Relaxed structures: amorphous SiO2/HfO2 with an oxide layer of 50% Bi and 50% Ti

Each slab has the added oxide between SiO2 below and HfO2 above. Learned potentials melted, quenched and relaxed it. DFT then relaxed only its middle, for up to 12 steps.

A slab (Bi4Hf24O110Si24Ti4), relaxed in r2SCAN:
166
Lattice="10.5 0 0 0 10.5 0 0 0 29" pbc="T T F"
O 8.393 4.509 5.064
O 8.244 7.063 5.054
O 7.973 9.884 5.138
O 0.347 5.81 5.275
O 7.394 2.097 5.406
O 5.726 4.216 5.539
O 3.001 4.612 5.568
Si 9.213 5.822 5.59
O 9.852 1.128 5.742
Si 7.237 3.66 5.843
Si 8.248 0.815 5.915
Si 8.273 8.459 5.895
O 0.649 3.451 5.986
Si 1.443 4.853 6.078
O 4.195 2.248 6.175
Si 4.308 3.884 6.262
O 9.821 8.393 6.332
Si 0.405 1.994 6.622
O 1.873 1.411 6.873
O 1.326 9.439 7.142
O 9.158 5.789 7.217
Si 3.43 1.327 7.263
O 7.431 8.527 7.311
O 3.8 10.243 7.367
O 7.784 0.582 7.468
O 7.485 3.846 7.455
O 1.698 5.361 7.609
Si 0.031 8.687 7.735
O 4.382 4.26 7.866
O 3.086 7.684 7.929
O 10.147 2.132 8.018
Si 2.68 9.255 7.99
Si 8.338 4.94 8.313
Si 7.905 9.722 8.349
Si 1.965 6.646 8.548
O 0.535 7.417 8.605
O 3.798 1.893 8.735
O 9.495 9.501 8.679
Si 4.521 3.273 9.237
O 7.231 5.717 9.188
O 9.464 4.313 9.305
Si 9.89 2.756 9.445
O 2.292 9.669 9.5
O 6.969 9.806 9.645
O 5.992 2.853 9.881
O 8.585 1.973 9.959
O 2.234 6.321 10.08
O 5.768 7.632 10.222
O 0.755 2.517 10.288
O 3.693 3.931 10.485
Si 6.777 6.407 10.57
Si 5.951 9.17 10.736
Si 7.246 2.328 10.813
O 4.528 9.948 10.809
Si 2.927 9.758 10.975
O 8.122 6.879 11.325
O 5.953 5.441 11.574
Si 1.912 6.891 11.565
O 2.223 0.556 11.663
O 7.12 0.988 11.694
Si 1.249 1.875 11.696
O 2.62 8.357 11.753
O 7.784 3.485 11.86
O 9.249 9.419 11.896
Si 3.195 4.197 12.012
O 0.397 7.035 12.081
O 6.462 9.011 12.278
O 10.371 1.513 12.447
O 2.135 3.036 12.429
O 2.593 5.667 12.393
Ti 9.224 7.71 12.47
Ti 8.819 0.544 12.597
O 4.396 4.142 13.123
Si 5.648 5.215 13.152
Si 7.919 3.447 13.486
O 7.793 1.893 13.931
O 5.431 6.647 13.86
Ti 5.847 8.449 13.883
O 6.763 4.447 14.028
O 9.296 3.97 14.142
O 8.482 7.519 14.15
O 4.209 9.144 14.165
O 9.214 10.448 14.296
Bi 3.971 0.499 15.235
O 6.556 9.481 15.179
O 1.085 1.917 15.314
O 0.32 8.373 15.309
Hf 7.616 0.622 15.586
Bi 2.518 7.673 15.647
Hf 0.308 0.039 15.74
Hf 10.233 3.308 15.737
O 2.273 9.898 15.795
O 6.068 1.909 15.909
Bi 3.009 3.908 15.907
O 1.077 4.88 15.865
Ti 9.169 7.96 15.883
O 3.982 5.723 16.005
O 9.197 1.621 16.474
O 8.962 9.628 16.612
O 4.426 0.364 17.342
O 9.458 6.863 17.32
O 6.723 7.614 17.399
Hf 5.372 6.045 17.472
O 1.732 7.176 17.549
O 4.163 7.849 17.488
O 4.908 3.866 17.574
O 9.744 3.981 17.604
O 0.505 0.22 17.682
O 7.012 0.176 17.721
Hf 5.801 1.925 17.876
O 2.116 3.936 17.977
Hf 0.568 5.597 18.057
Hf 5.611 9.189 18.237
O 7.134 5.317 18.291
Hf 9.081 0.584 18.462
O 7.625 2.269 18.718
Hf 8.377 4.055 19.113
Hf 8.021 7.277 19.145
Hf 3.627 4.009 19.219
Bi 1.933 0.555 19.269
O 4.423 5.879 19.291
Hf 2.848 7.701 19.312
O 9.22 9.316 19.327
O 4.571 2.237 19.519
O 9.634 5.589 19.587
O 10.45 1.618 19.706
O 4.226 9.178 19.704
O 1.607 6.022 19.828
O 6.744 8.652 19.758
O 1.468 9.098 19.756
O 6.951 6.273 20.697
O 8.611 3.448 21.047
O 9.117 7.484 20.974
O 3.439 3.862 21.198
O 6.07 0.481 21.307
O 8.777 0.585 21.335
O 5.968 3.928 21.317
O 3.507 7.332 21.322
Hf 9.865 9.392 21.272
O 3.457 0.483 21.358
O 0.685 3.955 21.541
Hf 0.016 5.951 21.523
Hf 4.947 2.209 21.694
Hf 5.053 5.742 21.724
Hf 10.115 2.153 21.8
O 0.757 0.296 21.865
Hf 4.854 9.422 22.036
O 0.779 7.9 22.071
Hf 7.628 7.164 22.395
O 5.653 7.69 22.525
Hf 7.539 3.856 22.719
O 8.932 5.588 22.731
Hf 2.233 3.958 22.843
O 8.367 9.063 22.834
Hf 7.407 0.542 22.872
Hf 2.333 0.678 23.004
Hf 2.473 7.305 22.98
O 3.58 2.279 23.234
O 6.301 2.295 23.202
O 6.502 5.53 23.221
O 3.658 5.57 23.243
O 1.204 5.713 23.285
O 8.776 2.212 23.353
O 1.102 2.288 23.406
O 3.034 9.259 23.429
O 5.791 10.099 23.611

A slab (Bi4Hf24O110Si24Ti4), relaxed in r2SCAN:
166
Lattice="10.5 0 0 0 10.5 0 0 0 29" pbc="T T F"
O 4.413 2.258 5.123
O 3.94 5.146 5.173
O 2.058 3.404 5.312
O 4.41 7.723 5.427
O 5.436 10.142 5.514
O 2.868 0.084 5.584
O 1.858 6.798 5.582
O 9.622 7.086 5.631
Si 3.628 3.621 5.657
O 0.536 1.276 5.82
O 7.02 7.79 5.789
Si 4.308 0.776 5.872
Si 3.434 6.524 5.909
O 0.703 9.109 6.001
Si 5.616 8.594 6.078
Si 0.883 2.815 6.241
O 10.113 3.799 6.152
O 7.891 5.193 6.262
Si 0.564 7.515 6.259
Si 1.424 10.497 6.32
Si 8.194 6.815 6.382
Si 8.693 3.921 6.926
O 8.135 2.381 6.973
O 3.928 3.719 7.246
O 4.317 1.161 7.463
O 3.536 6.479 7.519
O 5.439 8.671 7.695
O 1.507 2.741 7.757
O 1.609 0.13 7.942
O 0.491 7.145 7.855
O 6.822 0.281 7.991
O 8.406 7.182 7.963
Si 4.563 2.6 8.2
Si 7.302 1.797 8.258
O 6.127 2.892 8.298
O 8.848 4.271 8.486
Si 1.221 1.483 8.744
Si 6.03 9.64 8.845
Si 9.74 7.282 8.902
O 10.126 1.473 8.966
Si 3.919 6.452 9.089
O 5.459 5.949 9.384
O 3.989 2.684 9.672
O 7.765 1.866 9.783
O 2.887 5.439 9.824
O 9.772 8.659 9.766
O 4.827 10.107 9.815
O 7.237 9.17 9.851
Si 8.882 4.604 10.049
O 9.636 6.065 10.04
O 3.806 7.808 9.976
O 1.864 1.422 10.218
Si 9.275 1.8 10.286
O 7.364 4.585 10.612
Si 8.627 9.397 10.666
O 9.613 3.315 10.824
Si 6.014 5.447 10.838
Si 3.101 2.207 10.932
Si 4.143 9.088 10.915
O 9.228 0.39 11.13
Si 3.092 4.963 11.361
O 2.429 3.524 11.597
O 4.716 4.82 11.609
O 2.875 9.545 11.769
O 6.566 6.553 11.876
O 4.055 1.498 11.993
O 8.372 8.743 12.12
O 5.311 8.952 12.093
O 2.318 5.987 12.342
Ti 6.771 8.072 12.759
Bi 0.295 9.739 13.392
Bi 3.595 0.181 13.518
O 1.646 0.734 13.732
Si 2.356 6.627 13.812
O 1.569 8.051 13.958
O 3.902 6.738 14.253
O 7.006 7.991 14.524
O 4.314 2.331 14.875
O 1.428 5.86 14.956
Bi 6.407 2.485 15.069
O 10.464 9.511 15.431
O 2.058 2.962 15.604
O 9.305 6.96 15.672
O 6.451 0.671 15.965
Hf 0.684 7.752 16.023
Si 3.686 3.127 16.212
Ti 1.186 4.373 16.168
O 6.323 5.99 16.218
Hf 4.426 6.968 16.159
Ti 7.698 7.377 16.19
O 9.921 4.199 16.401
O 2.748 8.026 16.475
O 5.498 3.504 16.643
O 3.344 4.791 16.574
O 5.58 8.492 16.742
O 8.152 8.702 17.595
Hf 6.452 10.073 17.604
O 3.408 2.405 17.674
Bi 2.638 10.118 17.681
O 0.698 6.343 17.755
O 0.641 8.86 17.853
O 0.646 0.898 18.044
Hf 6.305 4.97 18.033
O 8.077 6.198 18.009
O 8.225 0.682 18.105
O 1.23 3.937 18.166
O 4.51 6.323 18.177
O 4.704 0.209 18.326
Hf 9.692 4.798 18.322
O 7.794 3.663 18.357
Ti 9.802 10.17 18.457
Hf 3.116 4.68 18.729
O 4.996 3.896 19.159
O 2.852 8.605 19.279
Hf 0.95 7.507 19.445
Hf 4.382 1.931 19.498
Hf 1.082 2.256 19.545
Hf 8.008 7.573 19.527
O 6.304 8.771 19.497
Hf 8.146 2.086 19.569
O 9.834 3.34 19.735
Hf 4.634 7.685 19.657
O 9.702 8.752 19.791
O 2.655 0.808 19.962
O 6.311 1.303 19.995
O 2.634 6.173 20.013
O 6.331 6.206 19.98
O 9.79 6.175 19.984
O 9.779 0.833 20.064
O 2.746 3.302 20.098
O 1.001 2.074 21.667
O 4.502 2.071 21.664
O 8.003 2.071 21.665
O 1.001 7.324 21.674
O 4.501 7.322 21.669
O 8.006 7.321 21.672
O 1.004 4.798 21.866
O 4.502 4.798 21.865
O 8.005 4.796 21.864
O 1.004 10.046 21.864
O 4.504 10.046 21.861
O 8.008 10.045 21.864
Hf 2.754 0.661 22.149
Hf 6.256 0.659 22.149
Hf 9.755 0.661 22.151
Hf 2.753 5.912 22.157
Hf 6.255 5.91 22.155
Hf 9.754 5.912 22.158
Hf 1.003 3.324 23.253
Hf 4.503 3.322 23.25
Hf 8.004 3.322 23.25
Hf 1.004 8.577 23.257
Hf 4.504 8.575 23.253
Hf 8.006 8.574 23.255
O 2.756 2.03 23.62
O 6.254 2.03 23.618
O 9.751 2.029 23.623
O 2.759 7.281 23.629
O 6.251 7.282 23.624
O 9.752 7.279 23.633
O 2.752 4.47 23.68
O 6.254 4.47 23.678
O 9.754 4.47 23.68
O 2.753 9.723 23.677
O 6.256 9.723 23.676
O 9.756 9.721 23.68

A slab (Bi4Hf24O110Si24Ti4), relaxed in r2SCAN:
166
Lattice="10.5 0 0 0 10.5 0 0 0 29" pbc="T T F"
O 0.461 9.756 5.025
O 0.655 1.933 5.131
O 9.621 7.134 5.221
O 3.019 0.403 5.458
O 9.746 4.379 5.524
Si 1.363 0.512 5.635
Si 9.87 8.713 5.719
O 8.379 9.39 5.709
Si 10.28 2.947 6.115
O 5.738 10.232 6.138
Si 9.252 5.818 6.168
Si 4.124 10.233 6.516
O 7.651 5.815 6.574
O 3.642 8.702 6.576
O 8.962 2.128 6.654
O 4.944 6.432 6.652
Si 7.14 9.61 6.766
O 2.16 6.698 7.115
O 0.056 8.493 7.172
O 1.25 0.537 7.251
Si 3.674 7.267 7.287
O 0.745 3.134 7.431
Si 6.43 6.566 7.366
O 6.796 8.162 7.429
O 10.139 5.967 7.525
Si 0.728 7.141 7.767
O 7.773 0.113 7.879
O 4.055 0.388 8.009
Si 8.644 1.46 8.105
Si 0.999 1.764 8.288
O 10.053 1.37 8.939
O 6.143 5.999 8.888
O 3.961 7.389 8.882
O 7.628 2.357 9.051
O 2.285 1.795 9.329
Si 3.817 1.13 9.399
O 0.784 7.265 9.381
O 4.96 2.264 9.622
Si 5.241 7.033 9.792
Si 6.511 2.023 10.201
O 5.903 8.431 10.257
O 6.645 0.421 10.512
O 4.092 10.459 10.504
Si 0.359 7.213 10.939
Si 5.543 9.847 10.978
O 4.775 6.22 11.078
O 9.264 7.072 11.279
O 6.631 2.795 11.6
O 0.741 8.661 11.566
O 1.256 6.12 11.733
Bi 2.314 4.324 11.877
O 0.282 3.626 12.053
O 7.204 5.92 12.28
Si 5.576 5.904 12.472
O 5.618 9.602 12.578
O 2.629 10.038 12.642
Si 8.471 6.872 12.705
O 4.133 1.754 12.93
O 4.808 4.567 12.86
Si 1.413 9.014 12.962
O 1.557 1.933 13.33
Si 2.868 0.954 13.411
Si 0.122 2.781 13.407
Hf 5.766 2.844 13.4
O 7.702 8.17 13.43
O 5.235 7.146 13.463
O 9.355 1.793 13.676
Si 6.101 8.521 13.695
O 9.661 6.494 13.778
O 1.795 7.718 13.878
O 0.41 9.92 13.932
O 2.413 4.908 13.997
Ti 0.934 6.044 14.35
O 6.853 1.5 14.42
O 6.872 4.306 14.398
O 0.075 3.897 14.636
O 2.779 0.408 14.979
Si 8.351 1.494 14.954
Si 1.19 0.089 15.226
O 5.666 8.945 15.192
O 4.497 3.32 15.338
O 0.453 1.375 15.792
Ti 3.366 4.489 15.781
O 8.591 0.192 15.93
Bi 3.771 8.147 15.896
O 8.564 2.783 16.015
Ti 7.419 4.3 16.019
O 1.365 6.135 16.083
Bi 9.54 8.727 16.084
O 4.562 6.041 16.207
O 8.439 5.715 16.306
O 1.137 9.328 16.252
Ti 0.156 3.173 16.42
O 1.868 3.437 16.472
O 6.668 4.545 17.846
O 3.711 9.684 17.812
O 10.286 4.515 17.892
O 3.311 4.667 17.966
O 9.816 9.665 17.979
O 6.735 1.872 18.147
O 10.101 1.97 18.11
O 10.209 7.108 18.118
O 3.2 7.178 18.101
O 6.769 9.862 18.127
Bi 1.644 0.651 18.16
O 3.522 1.869 18.212
O 6.78 7.089 18.205
Hf 1.491 5.881 18.286
Hf 5.012 5.881 18.316
Hf 8.493 5.895 18.349
Hf 8.408 0.607 18.444
Hf 5.111 0.572 18.533
Hf 3.28 3.288 19.614
Hf 6.74 3.254 19.627
Hf 3.3 8.518 19.626
Hf 10.261 3.265 19.657
O 1.51 4.432 19.743
O 8.484 4.42 19.749
Hf 6.778 8.522 19.674
Hf 10.22 8.498 19.666
O 1.528 9.595 19.674
O 5.033 4.428 19.797
O 1.484 7.1 20.037
O 4.962 7.136 20.033
O 5.006 9.693 20.013
O 8.49 9.721 20.005
O 1.507 1.933 20.055
O 8.491 1.898 20.099
O 8.534 7.16 20.084
O 5.088 1.897 20.151
O 3.258 3.036 21.762
O 6.76 3.037 21.763
O 10.261 3.035 21.765
O 3.261 8.286 21.76
O 6.763 8.288 21.759
O 10.263 8.287 21.758
O 3.26 0.509 21.955
O 6.762 0.511 21.957
O 10.26 0.508 21.959
O 3.261 5.76 21.958
O 6.758 5.759 21.957
O 10.258 5.759 21.959
Hf 1.51 1.623 22.247
Hf 5.011 1.624 22.244
Hf 8.512 1.624 22.248
Hf 1.51 6.873 22.243
Hf 5.01 6.875 22.244
Hf 8.508 6.873 22.245
Hf 3.26 4.287 23.347
Hf 6.758 4.287 23.347
Hf 10.259 4.287 23.349
Hf 3.26 9.537 23.345
Hf 6.761 9.538 23.345
Hf 10.26 9.535 23.346
O 1.51 2.991 23.719
O 5.009 2.991 23.717
O 8.511 2.992 23.72
O 1.51 8.241 23.714
O 5.012 8.243 23.715
O 8.51 8.242 23.716
O 1.511 0.182 23.772
O 5.01 0.183 23.769
O 8.509 0.184 23.774
O 1.51 5.433 23.77
O 5.01 5.433 23.771
O 8.506 5.433 23.773

A slab (Bi4Hf24O110Si24Ti4), relaxed in r2SCAN:
166
Lattice="10.5 0 0 0 10.5 0 0 0 29" pbc="T T F"
O 3.448 8.718 5.026
O 0.634 7.739 5.18
O 6.03 9.548 5.155
O 8.596 8.468 5.514
O 4.009 0.845 5.622
Si 4.506 9.771 5.737
O 7.993 0.663 5.787
Si 2.166 7.961 5.751
O 9.42 3.087 5.905
Si 7.485 9.611 5.928
O 9.349 5.873 5.997
O 2.666 6.396 5.978
O 3.148 3.468 6.089
Si 9.773 7.464 6.07
O 10.472 0.589 6.171
Si 9.185 1.55 6.465
Si 3.411 1.947 6.684
Si 9.834 4.478 6.711
Si 2.521 4.906 6.686
O 0.948 4.583 6.86
O 1.863 9.152 6.866
Si 1.078 0.036 7.227
O 2.069 1.305 7.343
O 4.611 9.432 7.335
O 7.209 9.273 7.491
O 10.144 7.732 7.647
O 4.399 2.02 7.982
O 3.348 5.159 8.043
O 8.902 1.745 8.065
O 9.188 4.302 8.199
Si 5.838 8.989 8.289
O 0.243 10.16 8.567
O 5.655 7.423 8.678
O 6.814 2.343 8.798
Si 10.23 8.669 9.005
Si 5.3 2.489 9.185
Si 8.32 1.997 9.582
Si 3.748 5.034 9.613
O 7.451 5.761 9.624
O 4.887 3.93 9.697
Si 8.724 4.751 9.664
O 5.779 9.711 9.713
O 8.836 8.745 9.885
Si 6.149 6.666 10.014
O 0.779 7.963 10.065
O 9.864 1.739 10.32
O 2.357 4.638 10.329
O 10.147 5.251 10.304
O 4.983 1.558 10.483
O 8.205 3.466 10.473
O 4.639 6.155 10.463
O 7.611 0.878 10.629
Si 6.082 0.409 10.709
Si 0.968 4.792 11.137
O 6.814 7.569 11.216
Si 8.296 8.278 11.375
Si 0.558 7.508 11.614
Si 10.392 1.991 11.791
O 0.657 3.433 11.938
O 9.481 7.298 11.936
O 0.913 0.769 12.121
O 1.264 6.117 12.068
O 5.859 0.073 12.28
O 3.308 10.258 12.287
O 1.171 8.668 12.581
O 8.127 9.325 12.573
Si 1.792 10.147 12.817
O 9.332 1.872 13.061
Si 4.536 0.322 13.172
Bi 7.264 2.228 13.284
O 4.471 1.853 13.694
Bi 9.286 9.991 14.248
Bi 5.338 7.863 14.359
O 1.871 10.363 14.419
O 4.77 9.854 14.45
O 7.427 0.517 14.641
O 2.033 3.047 14.69
O 7.319 3.219 15.124
Ti 3.692 2.55 15.309
O 3.714 7.533 15.612
Bi 1.71 6.361 15.824
O 10.474 1.076 16.039
O 8.694 8.932 16.038
Ti 0.923 2.695 16.102
O 4.101 4.117 16.066
O 0.905 8.449 16.052
O 6.037 8.521 16.195
Ti 1.552 10.215 16.222
Ti 6.455 10.464 16.195
O 5.124 1.28 16.285
O 0.311 4.412 16.357
O 2.569 1.546 16.546
Si 7.522 3.709 16.614
O 8.113 5.192 16.696
O 2.977 9.759 17.434
O 7.507 0.598 17.469
O 8.638 2.943 17.645
O 6.226 3.566 17.633
O 2.972 6.251 17.597
Hf 4.356 8.044 17.551
Hf 9.723 8.344 17.603
O 0.482 6.572 17.737
O 0.516 10.057 17.925
O 5.539 6.453 18.01
Hf 4.17 0.95 18.09
O 0.713 2.613 18.058
Hf 4.395 4.699 18.079
Hf 9.606 4.992 18.091
O 5.408 9.796 18.121
Hf 9.608 1.113 18.361
O 3.702 2.865 18.44
O 8.629 6.894 18.534
O 8.809 9.59 18.89
Hf 1.785 6.439 19.439
O 3.096 8.116 19.367
Hf 7.071 2.989 19.482
Hf 6.946 6.365 19.482
Hf 1.788 9.733 19.514
Hf 6.971 10.116 19.458
Hf 1.978 2.89 19.559
O 8.209 4.641 19.606
O 2.961 4.791 19.638
O 2.867 0.932 19.656
O 5.652 1.302 19.75
O 8.236 1.393 19.83
O 0.432 4.763 19.808
O 5.661 4.651 19.913
O 0.522 8.143 19.931
O 0.384 1.117 19.998
O 6.209 8.214 19.957
O 6.861 2.944 21.588
O 1.611 2.954 21.587
O 1.613 6.443 21.582
O 6.862 6.446 21.585
O 1.613 9.946 21.586
O 6.863 9.94 21.587
O 4.335 2.944 21.781
O 9.584 2.949 21.778
O 4.337 6.444 21.778
O 9.587 6.446 21.775
O 4.337 9.943 21.778
O 9.589 9.949 21.781
Hf 0.201 1.199 22.071
Hf 5.452 1.193 22.072
Hf 0.204 4.698 22.068
Hf 5.452 4.695 22.071
Hf 0.204 8.195 22.066
Hf 5.455 8.193 22.071
Hf 2.867 2.945 23.169
Hf 8.117 2.946 23.171
Hf 2.868 6.443 23.167
Hf 8.12 6.444 23.168
Hf 2.869 9.942 23.169
Hf 8.119 9.944 23.17
O 1.575 1.201 23.54
O 6.824 1.194 23.541
O 1.576 4.701 23.544
O 6.827 4.698 23.541
O 1.577 8.195 23.538
O 6.827 8.195 23.545
O 4.015 1.192 23.594
O 9.265 1.197 23.596
O 4.017 4.694 23.595
O 9.268 4.696 23.594
O 4.017 8.193 23.595
O 9.269 8.194 23.591

A slab (Bi4Hf24O110Si24Ti4), relaxed in r2SCAN:
166
Lattice="10.5 0 0 0 10.5 0 0 0 29" pbc="T T F"
O 6.463 9.793 5.115
O 0.962 0.732 5.168
O 8.982 10.395 5.176
O 3.79 0.089 5.396
O 9.45 2.54 5.416
O 8.366 7.775 5.353
O 7.145 3.904 5.495
O 9.337 5.275 5.726
Si 7.912 9.303 5.694
Si 9.97 1.032 5.776
O 4.889 5.607 5.799
O 4.597 8.189 5.843
Si 2.286 0.317 6.032
O 4.737 3.018 6.039
Si 5.062 9.721 5.953
Si 8.681 3.822 6.063
Si 5.747 4.28 6.23
Si 9.066 6.73 6.407
Si 4.341 6.861 6.704
O 0.046 7.358 6.737
O 1.889 9.407 6.744
O 2.49 1.681 6.906
O 2.732 6.909 7.049
Si 3.699 2.698 7.228
Si 1.471 7.931 7.301
O 7.829 9.237 7.327
O 9.979 0.842 7.392
O 5.452 10.163 7.492
O 8.748 3.639 7.683
O 8.011 6.479 7.667
O 3.157 4.156 7.769
O 6.177 4.528 7.781
O 5.326 6.929 8.013
O 4.516 2.015 8.447
O 0.675 4.201 8.407
Si 6.609 5.971 8.388
Si 6.807 9.943 8.382
O 7.623 0.836 8.688
Si 9.243 0.942 8.851
Si 9.708 3.795 8.928
O 1.414 8.251 8.895
Si 2.175 4.076 9.056
O 2.866 0.011 9.598
O 9.637 2.341 9.637
Si 3.595 1.507 9.753
O 2.363 2.622 9.778
O 9.171 5.037 9.785
O 6.41 9.32 9.83
O 9.769 10.327 9.895
O 6.712 5.961 9.956
Si 2.328 9.035 9.982
O 2.703 5.221 10.094
O 3.567 8 10.331
O 4.442 1.535 11.1
Ti 3.572 6.41 11.161
Si 9.53 5.45 11.288
O 1.375 9.014 11.342
O 10.293 6.87 11.369
Si 6.752 6.253 11.531
Si 6.556 9.296 11.473
O 0.118 4.302 11.691
O 7.076 7.797 11.825
Bi 9.714 0.13 11.974
O 5.209 5.89 11.974
O 7.673 10.343 11.998
O 8.101 5.486 12.088
Si 0.948 7.665 12.188
O 2.282 6.748 12.38
O 5.203 9.462 12.382
Bi 4.483 2.903 12.796
O 1.284 2.079 12.89
O 9.187 2.541 12.932
O 6.559 3.045 12.854
Si 0.184 3.277 12.938
O 0.273 8.17 13.558
Si 7.802 2.894 13.832
Ti 4.47 9.95 13.998
O 4.653 1.19 14.138
O 2.668 9.903 14.065
O 0.433 4.219 14.211
O 10.242 0.507 14.74
Bi 1.738 1.169 14.834
O 3.492 3.746 14.829
O 8.108 4.199 14.75
O 7.661 1.655 14.88
Ti 0.743 7.837 15.342
O 2.176 6.855 15.374
Hf 9.772 4.598 15.738
O 5.181 9.117 15.671
O 4.849 6.308 15.923
Ti 8.961 0.934 15.974
Hf 3.125 5.144 16.023
O 10.098 6.593 16.144
O 8.148 9.833 16.236
O 10.01 2.659 16.388
O 0.87 9.231 16.506
Si 5.062 7.704 16.647
O 1.153 4.672 16.916
Hf 6.465 10.054 17.234
Bi 5.787 2.897 17.372
O 6.42 8.008 17.546
O 7.519 1.36 17.566
O 3.946 4.324 17.74
O 3.843 8.028 17.66
O 4.839 0.995 17.836
O 9.139 4.635 17.893
O 9.993 0.839 18.092
O 9.339 7.936 18.194
Hf 0.305 2.985 18.251
Hf 0.07 6.179 18.282
Hf 0.301 9.432 18.401
O 2.066 2.237 18.629
O 1.34 7.569 18.889
O 6.764 3.115 19.231
O 7.104 9.849 19.173
O 2.022 9.991 19.229
Hf 3.452 0.95 19.427
Hf 8.397 0.973 19.435
O 1.103 4.66 19.351
Hf 3.069 4.386 19.541
O 6.873 6.207 19.528
Hf 7.861 7.917 19.49
Hf 3.186 8.114 19.494
Hf 7.989 4.625 19.62
O 9.468 2.762 19.907
O 3.848 6.214 19.989
O 9.433 6.218 20.036
O 4.168 2.753 20.086
O 4.374 9.703 20.057
O 9.492 9.788 20.053
O 3.009 0.995 21.672
O 8.262 1.001 21.658
O 3.009 4.484 21.679
O 8.262 4.497 21.659
O 3.012 7.983 21.672
O 8.264 7.994 21.656
O 0.286 0.997 21.868
O 5.532 0.997 21.856
O 0.287 4.495 21.871
O 5.534 4.495 21.862
O 0.29 7.997 21.863
O 5.535 7.993 21.852
Hf 9.672 6.247 22.146
Hf 4.419 9.743 22.149
Hf 9.674 9.746 22.147
Hf 4.414 2.745 22.158
Hf 9.671 2.747 22.15
Hf 4.417 6.243 22.157
Hf 7.003 0.997 23.241
Hf 7.006 4.497 23.243
Hf 7.005 7.996 23.238
Hf 1.754 0.993 23.259
Hf 1.752 4.492 23.263
Hf 1.754 7.992 23.257
O 3.045 2.737 23.636
O 8.293 2.75 23.615
O 3.045 6.241 23.631
O 8.294 6.25 23.61
O 3.046 9.738 23.62
O 8.293 9.747 23.608
O 0.602 2.744 23.687
O 5.854 2.746 23.677
O 0.602 6.247 23.683
O 5.854 6.25 23.677
O 0.603 9.744 23.685
O 5.854 9.746 23.671
